Relaxed structures: I4/mmm In(101) on P4mm PbTiO3(100)

5 cells of In(101) on 3 of PbTiO3(100), with [13-1] along [011]; the film is strained by +4.0% and −2.5% in the plane and −0.7% along its normal. The learned potential PET-MAD placed the film on the substrate, for up to three pairs of terminations. DFT then relaxed up to 6 Å on each side of the interface, with the rest of the substrate held and the rest of the film rigid, and the same atoms of each slab alone.

The strained slab of I4/mmm In(101) alone (In25), relaxed in r2SCAN+rVV10:
25
Lattice="3.8953 4.1329 0 -7.7907 4.1329 0 0 0 24" pbc="T T F"
In 0.381 1.613 6.638
In -5.072 3.266 6.637
In -1.956 4.093 6.637
In 1.161 4.919 6.638
In -4.293 6.573 6.636
In -3.21 2.513 9.335
In -0.095 3.34 9.336
In 3.022 4.165 9.335
In -5.548 4.993 9.335
In -2.432 5.82 9.335
In -1.403 1.809 12.005
In 1.714 2.635 12.005
In -3.74 4.288 12.005
In -0.624 5.115 12.005
In -2.961 7.595 12.005
In 0.467 1.127 14.605
In -4.986 2.78 14.605
In -1.87 3.607 14.605
In 1.247 4.433 14.605
In -4.207 6.087 14.605
In -3.114 2.027 17.278
In 0.003 2.854 17.278
In 3.119 3.681 17.278
In -5.451 4.507 17.278
In -2.335 5.334 17.278

The interface (In25O45Pb15Ti15), relaxed in r2SCAN+rVV10:
100
Lattice="3.8953 4.1329 0 -7.7907 4.1329 0 0 0 44.8" pbc="T T F"
O -3.892 2.51 6.854
O 0.003 2.51 6.854
O -3.892 6.643 6.854
Ti -1.95 2.236 7.043
Ti 1.946 2.236 7.043
O -5.842 4.601 6.965
O -1.947 4.601 6.965
O 1.948 4.601 6.965
Ti -1.95 6.369 7.043
Pb 0 0.076 8.708
Pb -3.896 4.209 8.708
Pb 0 4.209 8.708
O -1.948 2.512 8.853
O 1.948 2.512 8.853
O -1.948 6.645 8.853
Ti -1.954 2.227 10.838
Ti 1.941 2.227 10.838
O -3.894 2.549 10.816
O 0.001 2.549 10.816
O -5.844 4.594 10.819
O -1.949 4.594 10.819
O 1.946 4.594 10.819
Ti -1.954 6.36 10.838
O -3.894 6.682 10.816
Pb 0 0.016 12.752
O -1.948 2.542 12.752
O 1.948 2.542 12.752
Pb -3.895 4.149 12.752
Pb 0 4.149 12.752
O -1.948 6.676 12.752
Ti -1.948 2.231 14.7
Ti 1.948 2.231 14.7
O -3.895 2.542 14.7
O 0 2.542 14.7
O -5.843 4.576 14.7
O -1.948 4.576 14.7
O 1.948 4.576 14.7
Ti -1.948 6.364 14.7
O -3.895 6.676 14.7
Pb 0 0.016 16.647
O -1.948 2.542 16.647
O 1.948 2.542 16.647
Pb -3.895 4.149 16.647
Pb 0 4.149 16.647
O -1.948 6.676 16.647
Ti -1.948 2.231 18.595
Ti 1.948 2.231 18.595
O -3.895 2.542 18.595
O 0 2.542 18.595
O -5.843 4.576 18.595
O -1.948 4.576 18.595
O 1.948 4.576 18.595
Ti -1.948 6.364 18.595
O -3.895 6.676 18.595
O -1.954 2.555 20.539
O 1.948 2.563 20.522
Pb -3.894 4.131 20.504
Pb -0.002 4.133 20.517
Pb 3.889 4.134 20.517
O -1.939 6.674 20.536
Ti -1.954 2.228 22.524
Ti 1.946 2.222 22.502
O -3.901 2.548 22.503
O -0.003 2.547 22.482
O -5.811 4.562 22.509
O -1.971 4.571 22.519
O 1.946 4.584 22.492
Ti -1.95 6.352 22.507
O -3.885 6.693 22.469
O 1.983 2.593 24.344
Pb -3.95 4.145 24.284
O -1.943 2.566 24.438
Pb 0.055 4.007 24.395
O -1.976 6.712 24.43
Pb -3.935 8.177 24.395
In -1.683 6.148 26.705
In -2.196 2.369 26.797
In 0.844 3.257 27.542
In -4.63 5.07 27.517
In 0.042 0.054 27.745
In -2.745 4.098 29.825
In 0.282 5.103 29.957
In -5.89 3.183 30.104
In -0.56 1.804 30.184
In -5.204 6.612 30.217
In -4.292 2.636 32.763
In -1.176 3.463 32.763
In 1.94 4.289 32.763
In -6.63 5.116 32.763
In -3.513 5.942 32.763
In -2.422 1.954 35.362
In 0.694 2.781 35.362
In -4.759 4.434 35.362
In -1.643 5.261 35.362
In -3.98 7.741 35.362
In -0.55 1.202 38.035
In -2.887 3.682 38.035
In 0.229 4.508 38.035
In -5.224 6.161 38.035
In -2.108 6.988 38.035
